Relaxed structures from a DFT study of these cases:
- RuO4 adsorbed on a full inhibitor layer of diethyl sulfide (bound by Et2S → C4H9S* + ½ H2; 2.7 per nm²) on bare Cu(111)
- the reaction RuO4 → RuO3* + O* at a full inhibitor layer of diethyl sulfide (bound by Et2S → C4H9S* + ½ H2; 2.7 per nm²) on bare Cu(111)
- RuO4 adsorbed on a full inhibitor layer of diethyl sulfide (bound by Et2S → C4H9S* + ½ H2; 2.7 per nm²), less one molecule per cell, on bare Cu(111)
- the reaction RuO4 → RuO3* + O* at a full inhibitor layer of diethyl sulfide (bound by Et2S → C4H9S* + ½ H2; 2.7 per nm²), less one molecule per cell, on bare Cu(111)

They can include metastable forms and reference structures, such as a clean host or a free molecule. Learned potentials proposed many of the starting structures, and made any amorphous part.

A slab (C16Cu108H36O4RuS4, net moment 1 μB), relaxed in r2SCAN+rVV10 with the first 54 atoms held:
169
Lattice="13.0813 0 0 -6.5407 11.3288 0 0 0 25" pbc="T T F"
Cu 2.907 0 6
Cu 7.267 0 6
Cu 11.628 0 6
Cu 0.727 1.259 6
Cu 5.087 1.259 6
Cu 9.448 1.259 6
Cu -1.454 2.518 6
Cu 2.907 2.518 6
Cu 7.267 2.518 6
Cu 0.727 3.776 6
Cu 5.087 3.776 6
Cu 9.448 3.776 6
Cu -1.454 5.035 6
Cu 2.907 5.035 6
Cu 7.267 5.035 6
Cu -3.634 6.294 6
Cu 0.727 6.294 6
Cu 5.087 6.294 6
Cu -1.454 7.553 6
Cu 2.907 7.553 6
Cu 7.267 7.553 6
Cu -3.634 8.811 6
Cu 0.727 8.811 6
Cu 5.087 8.811 6
Cu -5.814 10.07 6
Cu -1.453 10.07 6
Cu 2.907 10.07 6
Cu 1.454 0 8.056
Cu 5.814 0 8.056
Cu 10.174 0 8.056
Cu -0.727 1.259 8.056
Cu 3.634 1.259 8.056
Cu 7.994 1.259 8.056
Cu 1.454 2.518 8.056
Cu 5.814 2.518 8.056
Cu 10.174 2.518 8.056
Cu -0.727 3.776 8.056
Cu 3.634 3.776 8.056
Cu 7.994 3.776 8.056
Cu -2.907 5.035 8.056
Cu 1.454 5.035 8.056
Cu 5.814 5.035 8.056
Cu -0.727 6.294 8.056
Cu 3.634 6.294 8.056
Cu 7.994 6.294 8.056
Cu -2.907 7.553 8.056
Cu 1.454 7.553 8.056
Cu 5.814 7.553 8.056
Cu -5.087 8.811 8.056
Cu -0.727 8.811 8.056
Cu 3.634 8.811 8.056
Cu -2.907 10.07 8.056
Cu 1.454 10.07 8.056
Cu 5.814 10.07 8.056
Cu 10.902 1.229 10.095
Cu 2.171 1.251 10.095
Cu 6.526 1.261 10.062
Cu 0.005 2.493 10.092
Cu 4.333 2.521 10.126
Cu 8.708 2.516 10.077
Cu 6.51 3.794 10.142
Cu 10.879 3.752 10.082
Cu -0.002 5.018 10.093
Cu 4.339 5.014 10.072
Cu 8.731 4.998 10.128
Cu -2.187 6.293 10.111
Cu 2.178 6.267 10.136
Cu 6.588 6.276 10.056
Cu -0.028 7.542 10.103
Cu 8.721 7.543 10.146
Cu 4.325 7.575 10.094
Cu -2.179 8.821 10.132
Cu 2.171 8.777 10.099
Cu -4.383 10.037 10.129
Cu 4.371 10.047 10.103
Cu -0.009 10.056 10.088
Cu -2.178 11.316 10.083
Cu 2.17 11.321 10.068
Cu 2.157 3.767 10.158
Cu 6.527 8.801 10.162
Cu 6.546 11.296 10.155
Cu 5.129 6.291 11.918
Cu 7.274 0.036 12.08
Cu 0.742 1.214 12.147
Cu 9.415 1.236 12.094
Cu 5.11 1.281 12.101
Cu 7.241 2.484 12.09
Cu 11.63 2.484 12.077
Cu -1.499 5 12.08
Cu 0.663 6.237 12.138
Cu 0.708 8.882 12.115
Cu 2.861 10.088 12.054
Cu -3.587 11.303 12.067
Cu 11.565 0.042 12.172
Cu 2.938 2.471 12.195
Cu 9.492 3.655 12.215
Cu 0.632 3.803 12.176
Cu 2.918 5.012 12.193
Cu 7.273 4.983 12.178
Cu 9.441 6.243 12.161
Cu -1.48 7.492 12.182
Cu 7.29 7.546 12.178
Cu -3.627 8.793 12.193
Cu 5.01 8.793 12.219
Cu -1.399 10.16 12.184
Cu 5.093 3.759 12.258
Cu 2.918 7.523 12.33
Cu -5.734 10.052 12.302
O 1.263 7.561 13.311
O 5.948 7.005 13.597
O 4.07 4.673 13.773
S 1.699 2.208 14.128
S -2.167 8.432 14.145
S 5.231 10.177 14.069
C 0.478 3.51 14.16
C 9.061 3.497 14.188
S 8.348 5.135 14.229
C -1.149 9.898 14.168
H 8.243 2.784 14.346
Ru 4.299 6.451 14.322
C 6.995 10.197 14.315
H -0.459 3.025 14.436
H -0.132 9.589 14.421
H -5.829 11.218 14.596
H 2.535 11.252 14.743
H 1.702 5.186 14.835
H -2.649 11.326 14.767
H 2.467 9.475 14.867
H 5.552 0.535 15
H -0.028 5.419 14.955
H 7.326 8.17 15.007
H 10.601 2.294 15.087
H -2.141 4.029 15.118
C 0.766 4.679 15.073
C -1.654 10.998 15.076
C 10.15 3.283 15.219
H 5.84 3.974 15.309
C 7.518 9.195 15.321
H -2.085 6.44 15.427
H -4.481 9.321 15.409
C 2.798 10.39 15.366
H 0.265 7.524 15.521
O 3.502 7.188 15.62
C 4.285 10.34 15.649
H 4.203 2.357 15.74
H 6.89 6.224 15.74
C -1.898 7.476 15.718
C 7.455 5.297 15.843
H 2.29 0.71 15.912
C 2.133 1.79 15.882
C 6.55 4.119 16.126
H 0.793 4.387 16.132
H -1.703 10.7 16.134
H 4.656 11.246 16.133
H 9.764 3.336 16.246
H 4.539 9.461 16.242
H 7.116 3.196 16.267
H 3.166 3.636 16.347
C -0.506 7.69 16.277
H 7.081 9.339 16.318
H 2.249 10.469 16.308
H 1.222 2.013 16.444
C 3.34 2.56 16.373
H -2.683 7.783 16.414
H 8.223 5.433 16.608
H -0.389 8.703 16.666
H 5.978 4.305 17.04
H -0.334 6.995 17.102
H 3.584 2.265 17.398

A slab (C12Cu108H27O4RuS3), relaxed in r2SCAN+rVV10 with the first 54 atoms held:
155
Lattice="13.0813 0 0 -6.5407 11.3288 0 0 0 25" pbc="T T F"
Cu 2.907 0 6
Cu 7.267 0 6
Cu 11.628 0 6
Cu 0.727 1.259 6
Cu 5.087 1.259 6
Cu 9.448 1.259 6
Cu -1.454 2.518 6
Cu 2.907 2.518 6
Cu 7.267 2.518 6
Cu 0.727 3.776 6
Cu 5.087 3.776 6
Cu 9.448 3.776 6
Cu -1.454 5.035 6
Cu 2.907 5.035 6
Cu 7.267 5.035 6
Cu -3.634 6.294 6
Cu 0.727 6.294 6
Cu 5.087 6.294 6
Cu -1.454 7.553 6
Cu 2.907 7.553 6
Cu 7.267 7.553 6
Cu -3.634 8.811 6
Cu 0.727 8.811 6
Cu 5.087 8.811 6
Cu -5.814 10.07 6
Cu -1.453 10.07 6
Cu 2.907 10.07 6
Cu 1.454 0 8.056
Cu 5.814 0 8.056
Cu 10.174 0 8.056
Cu -0.727 1.259 8.056
Cu 3.634 1.259 8.056
Cu 7.994 1.259 8.056
Cu 1.454 2.518 8.056
Cu 5.814 2.518 8.056
Cu 10.174 2.518 8.056
Cu -0.727 3.776 8.056
Cu 3.634 3.776 8.056
Cu 7.994 3.776 8.056
Cu -2.907 5.035 8.056
Cu 1.454 5.035 8.056
Cu 5.814 5.035 8.056
Cu -0.727 6.294 8.056
Cu 3.634 6.294 8.056
Cu 7.994 6.294 8.056
Cu -2.907 7.553 8.056
Cu 1.454 7.553 8.056
Cu 5.814 7.553 8.056
Cu -5.087 8.811 8.056
Cu -0.727 8.811 8.056
Cu 3.634 8.811 8.056
Cu -2.907 10.07 8.056
Cu 1.454 10.07 8.056
Cu 5.814 10.07 8.056
Cu 2.197 1.243 10.079
Cu 6.535 1.246 10.072
Cu 10.9 1.247 10.1
Cu -0.02 2.525 10.086
Cu 4.339 2.51 10.107
Cu 8.718 2.519 10.086
Cu 2.164 3.755 10.118
Cu 6.544 3.78 10.106
Cu 10.87 3.752 10.127
Cu 0 5.011 10.11
Cu 4.349 5.023 10.08
Cu 8.704 5.003 10.129
Cu -2.187 6.289 10.095
Cu 2.169 6.286 10.076
Cu 6.537 6.261 10.101
Cu -0.034 7.542 10.099
Cu 8.719 7.547 10.094
Cu 4.366 7.563 10.107
Cu -2.176 8.818 10.145
Cu 2.182 8.808 10.098
Cu 6.523 8.808 10.112
Cu -4.363 10.049 10.131
Cu -0.013 10.062 10.091
Cu -2.184 11.303 10.125
Cu 2.184 11.295 10.108
Cu 6.53 11.298 10.083
Cu 4.349 10.051 10.15
Cu 0.737 1.253 11.977
Cu 7.263 0.023 12.108
Cu 5.102 1.294 12.114
Cu 9.397 1.252 12.078
Cu 7.236 2.498 12.085
Cu 5.072 3.784 12.113
Cu -1.454 5.021 12.105
Cu 2.915 5.065 12.105
Cu 9.439 6.246 12.089
Cu 0.729 6.288 12.113
Cu 5.053 6.275 12.107
Cu 2.882 7.523 12.107
Cu 7.255 7.515 12.078
Cu 0.721 8.787 12.072
Cu 5.046 11.313 12.136
Cu 2.961 2.536 12.216
Cu 11.606 2.539 12.176
Cu 0.711 3.833 12.223
Cu 7.207 5.032 12.246
Cu -1.442 7.487 12.201
Cu -3.654 8.741 12.168
Cu 7.257 9.993 12.18
Cu -1.383 10.147 12.226
Cu 2.852 10.073 12.232
Cu -3.577 11.318 12.169
Cu 9.45 3.723 12.25
Cu 5.106 8.765 12.253
O 12.206 1.233 13.544
O 1.488 2.576 13.544
O -5.019 11.199 13.524
S -2.301 8.418 14.099
C 9.093 3.595 14.226
C 5.035 9.133 14.221
C -1.283 9.88 14.228
H 8.457 2.729 14.437
S 8.031 5.049 14.39
S 3.276 9.531 14.413
H 5.576 10.061 14.442
H -0.274 9.565 14.513
Ru 0.706 1.204 14.64
H 5.131 4.039 14.707
H 7.895 0.388 14.78
H -2.132 4.466 14.94
H 4.948 7.087 14.938
H -2.868 11.195 14.904
H 10.422 0.438 15.006
H 10.874 2.716 15.05
H -0.468 6.221 14.958
H 6.552 7.833 14.992
H 5.303 0.513 15.098
H 6.249 2.718 15.057
C 5.484 8.017 15.149
C 10.285 3.629 15.167
C -1.841 10.932 15.167
C 5.823 3.642 15.457
H -2.904 6.621 15.501
C 3.267 11.009 15.499
C -2.149 7.4 15.63
C 8.387 0.151 15.732
C 6.899 4.652 15.789
C -0.754 6.844 15.811
H -0.012 7.639 15.906
H 6.478 5.61 16.098
H 9.986 3.705 16.222
H 5.335 8.269 16.207
H -1.831 10.606 16.215
H 1.249 10.723 16.244
H 8.388 1.057 16.344
O 0.693 1.168 16.311
H 5.245 3.389 16.35
H 3.756 10.709 16.429
H -2.459 8.05 16.451
H 7.56 4.303 16.587
H -0.708 6.23 16.714

A slab (C12Cu108H27O4RuS3), relaxed in r2SCAN+rVV10 with the first 54 atoms held:
155
Lattice="13.0813 0 0 -6.5407 11.3288 0 0 0 25" pbc="T T F"
Cu 2.907 0 6
Cu 7.267 0 6
Cu 11.628 0 6
Cu 0.727 1.259 6
Cu 5.087 1.259 6
Cu 9.448 1.259 6
Cu -1.454 2.518 6
Cu 2.907 2.518 6
Cu 7.267 2.518 6
Cu 0.727 3.776 6
Cu 5.087 3.776 6
Cu 9.448 3.776 6
Cu -1.454 5.035 6
Cu 2.907 5.035 6
Cu 7.267 5.035 6
Cu -3.634 6.294 6
Cu 0.727 6.294 6
Cu 5.087 6.294 6
Cu -1.454 7.553 6
Cu 2.907 7.553 6
Cu 7.267 7.553 6
Cu -3.634 8.811 6
Cu 0.727 8.811 6
Cu 5.087 8.811 6
Cu -5.814 10.07 6
Cu -1.453 10.07 6
Cu 2.907 10.07 6
Cu 1.454 0 8.056
Cu 5.814 0 8.056
Cu 10.174 0 8.056
Cu -0.727 1.259 8.056
Cu 3.634 1.259 8.056
Cu 7.994 1.259 8.056
Cu 1.454 2.518 8.056
Cu 5.814 2.518 8.056
Cu 10.174 2.518 8.056
Cu -0.727 3.776 8.056
Cu 3.634 3.776 8.056
Cu 7.994 3.776 8.056
Cu -2.907 5.035 8.056
Cu 1.454 5.035 8.056
Cu 5.814 5.035 8.056
Cu -0.727 6.294 8.056
Cu 3.634 6.294 8.056
Cu 7.994 6.294 8.056
Cu -2.907 7.553 8.056
Cu 1.454 7.553 8.056
Cu 5.814 7.553 8.056
Cu -5.087 8.811 8.056
Cu -0.727 8.811 8.056
Cu 3.634 8.811 8.056
Cu -2.907 10.07 8.056
Cu 1.454 10.07 8.056
Cu 5.814 10.07 8.056
Cu 2.198 1.243 10.078
Cu 6.535 1.246 10.071
Cu 10.9 1.247 10.1
Cu -0.02 2.524 10.087
Cu 4.339 2.51 10.107
Cu 8.718 2.52 10.086
Cu 2.164 3.755 10.118
Cu 6.544 3.78 10.106
Cu 10.87 3.752 10.126
Cu 0 5.011 10.11
Cu 4.349 5.023 10.08
Cu 8.704 5.003 10.129
Cu -2.187 6.289 10.095
Cu 2.169 6.286 10.076
Cu 6.538 6.261 10.102
Cu -0.034 7.542 10.099
Cu 8.719 7.548 10.095
Cu 4.366 7.563 10.107
Cu -2.176 8.818 10.145
Cu 2.182 8.808 10.098
Cu 6.523 8.808 10.113
Cu -4.363 10.049 10.132
Cu -0.012 10.062 10.09
Cu -2.184 11.303 10.125
Cu 2.184 11.295 10.108
Cu 6.529 11.298 10.082
Cu 4.349 10.051 10.151
Cu 0.738 1.252 11.977
Cu 7.263 0.024 12.108
Cu 5.101 1.295 12.114
Cu 9.397 1.253 12.078
Cu 7.235 2.499 12.085
Cu 5.072 3.785 12.113
Cu -1.454 5.021 12.105
Cu 2.915 5.066 12.105
Cu 9.439 6.247 12.089
Cu 0.73 6.288 12.113
Cu 5.053 6.276 12.108
Cu 2.882 7.523 12.107
Cu 7.255 7.515 12.078
Cu 0.72 8.787 12.072
Cu 5.046 11.314 12.137
Cu 2.961 2.537 12.217
Cu 11.606 2.539 12.175
Cu 9.451 3.723 12.25
Cu 0.711 3.834 12.222
Cu 7.208 5.031 12.246
Cu -1.441 7.486 12.202
Cu -3.655 8.742 12.169
Cu 7.256 9.994 12.181
Cu -1.382 10.148 12.224
Cu 2.851 10.074 12.231
Cu -3.576 11.319 12.169
Cu 5.106 8.766 12.254
O 12.203 1.234 13.546
O 1.487 2.579 13.543
O -5.021 11.203 13.522
S -2.304 8.422 14.096
C 9.106 3.599 14.228
C 5.033 9.135 14.222
C -1.284 9.882 14.226
H 8.478 2.728 14.443
S 8.034 5.045 14.389
S 3.274 9.534 14.413
H 5.575 10.062 14.444
H -0.276 9.564 14.512
Ru 0.704 1.208 14.64
H 5.155 3.981 14.704
H 7.889 0.387 14.782
H -2.122 4.485 14.932
H 4.943 7.089 14.938
H -2.867 11.197 14.906
H 10.415 0.444 15.004
H 10.896 2.736 15.05
H -0.468 6.247 15.003
H 6.548 7.832 14.993
H 5.304 0.516 15.093
H 6.294 2.689 15.086
C 5.48 8.018 15.149
C 10.3 3.645 15.165
C -1.839 10.935 15.166
C 5.849 3.611 15.466
H -2.917 6.627 15.497
C 3.264 11.013 15.498
C -2.172 7.415 15.635
C 8.382 0.151 15.733
C 6.903 4.647 15.788
C -0.775 6.873 15.845
H -0.043 7.677 15.946
H 6.461 5.601 16.079
H 10.005 3.724 16.221
H 5.331 8.269 16.208
H -1.825 10.61 16.214
H 1.247 10.721 16.245
H 8.382 1.056 16.346
O 0.694 1.165 16.311
H 5.269 3.364 16.359
H -2.503 8.066 16.448
H 3.754 10.715 16.427
H 7.566 4.323 16.595
H -0.738 6.268 16.754

A slab (C12Cu108H27O4RuS3), relaxed in r2SCAN+rVV10 with the first 54 atoms held:
155
Lattice="13.0813 0 0 -6.5407 11.3288 0 0 0 25" pbc="T T F"
Cu 2.907 0 6
Cu 7.267 0 6
Cu 11.628 0 6
Cu 0.727 1.259 6
Cu 5.087 1.259 6
Cu 9.448 1.259 6
Cu -1.454 2.518 6
Cu 2.907 2.518 6
Cu 7.267 2.518 6
Cu 0.727 3.776 6
Cu 5.087 3.776 6
Cu 9.448 3.776 6
Cu -1.454 5.035 6
Cu 2.907 5.035 6
Cu 7.267 5.035 6
Cu -3.634 6.294 6
Cu 0.727 6.294 6
Cu 5.087 6.294 6
Cu -1.454 7.553 6
Cu 2.907 7.553 6
Cu 7.267 7.553 6
Cu -3.634 8.811 6
Cu 0.727 8.811 6
Cu 5.087 8.811 6
Cu -5.814 10.07 6
Cu -1.453 10.07 6
Cu 2.907 10.07 6
Cu 1.454 0 8.056
Cu 5.814 0 8.056
Cu 10.174 0 8.056
Cu -0.727 1.259 8.056
Cu 3.634 1.259 8.056
Cu 7.994 1.259 8.056
Cu 1.454 2.518 8.056
Cu 5.814 2.518 8.056
Cu 10.174 2.518 8.056
Cu -0.727 3.776 8.056
Cu 3.634 3.776 8.056
Cu 7.994 3.776 8.056
Cu -2.907 5.035 8.056
Cu 1.454 5.035 8.056
Cu 5.814 5.035 8.056
Cu -0.727 6.294 8.056
Cu 3.634 6.294 8.056
Cu 7.994 6.294 8.056
Cu -2.907 7.553 8.056
Cu 1.454 7.553 8.056
Cu 5.814 7.553 8.056
Cu -5.087 8.811 8.056
Cu -0.727 8.811 8.056
Cu 3.634 8.811 8.056
Cu -2.907 10.07 8.056
Cu 1.454 10.07 8.056
Cu 5.814 10.07 8.056
Cu 0.007 0 10.1
Cu 6.548 1.246 10.064
Cu 10.896 1.243 10.075
Cu 2.169 1.255 10.091
Cu 0.009 2.521 10.122
Cu 4.334 2.501 10.101
Cu 8.722 2.517 10.088
Cu 2.172 3.776 10.143
Cu 6.549 3.779 10.094
Cu 10.875 3.756 10.093
Cu -0.004 5.002 10.102
Cu 4.342 5.02 10.098
Cu 8.713 4.997 10.125
Cu -2.186 6.297 10.092
Cu 2.18 6.274 10.1
Cu 6.546 6.263 10.098
Cu -0.027 7.551 10.102
Cu 4.349 7.559 10.136
Cu 8.718 7.551 10.099
Cu -2.181 8.821 10.145
Cu 2.167 8.809 10.125
Cu 6.51 8.795 10.081
Cu -4.364 10.037 10.105
Cu 4.346 10.035 10.118
Cu -0.009 10.053 10.12
Cu -2.176 11.311 10.093
Cu 2.189 11.296 10.108
Cu 7.283 0.029 12.11
Cu 11.626 0.016 12.071
Cu 5.117 1.275 12.087
Cu 9.456 1.261 12.097
Cu 7.267 2.484 12.08
Cu 11.613 2.492 12.096
Cu 5.113 3.737 12.088
Cu -1.502 5.001 12.084
Cu 0.626 6.246 12.065
Cu 5.095 6.28 12.093
Cu 9.412 6.26 12.079
Cu 7.248 7.539 12.084
Cu 2.917 7.556 12.132
Cu 7.244 10.05 12.097
Cu -3.639 11.299 12.068
Cu 0.69 1.175 12.22
Cu 2.983 2.469 12.205
Cu 2.979 4.994 12.2
Cu 7.216 5.02 12.223
Cu -1.518 7.495 12.17
Cu -3.711 8.802 12.212
Cu 0.684 8.827 12.163
Cu 2.893 10.117 12.233
Cu -1.405 10.167 12.22
Cu 9.469 3.726 12.263
Cu 0.679 3.831 12.311
Cu 5.125 8.799 12.261
O 1.484 2.448 13.324
O 1.386 7.461 13.495
O 3.242 5.293 14.108
S -2.396 8.47 14.066
C 9.173 3.712 14.249
C 5.098 9.21 14.227
C -1.486 9.996 14.232
S 7.954 5.04 14.378
Ru 1.533 5.741 14.359
S 3.36 9.68 14.433
H 5.686 10.108 14.447
H 8.652 2.787 14.51
H 5.164 3.691 14.635
H -3.213 11.263 14.625
H -0.506 9.757 14.654
H 7.957 0.491 14.837
H 10.482 0.647 14.861
H -2.172 4.863 14.88
H 4.884 7.171 14.939
H 4.884 0.677 14.974
H 6.444 2.529 15.04
H 11.1 3.13 15.025
H 6.538 7.801 14.971
C -2.211 11.065 15.025
C 10.379 3.945 15.144
C 5.488 8.06 15.143
C 5.889 3.4 15.401
C 3.405 11.211 15.431
O 0.415 5.218 15.487
H -3.507 6.962 15.497
C 6.813 4.55 15.735
C -2.942 7.87 15.72
C 8.527 0.309 15.756
H 6.253 5.456 15.973
H -3.637 8.623 16.098
H -2.32 10.802 16.086
H 10.11 4.002 16.208
H 5.368 8.317 16.205
H 8.534 1.233 16.339
H 5.324 3.1 16.288
H -1.108 6.855 16.254
H 1.465 10.871 16.332
H 3.974 10.976 16.334
H 7.469 4.323 16.58
C -1.77 7.629 16.645
H -1.185 8.539 16.791
H -2.133 7.306 17.624
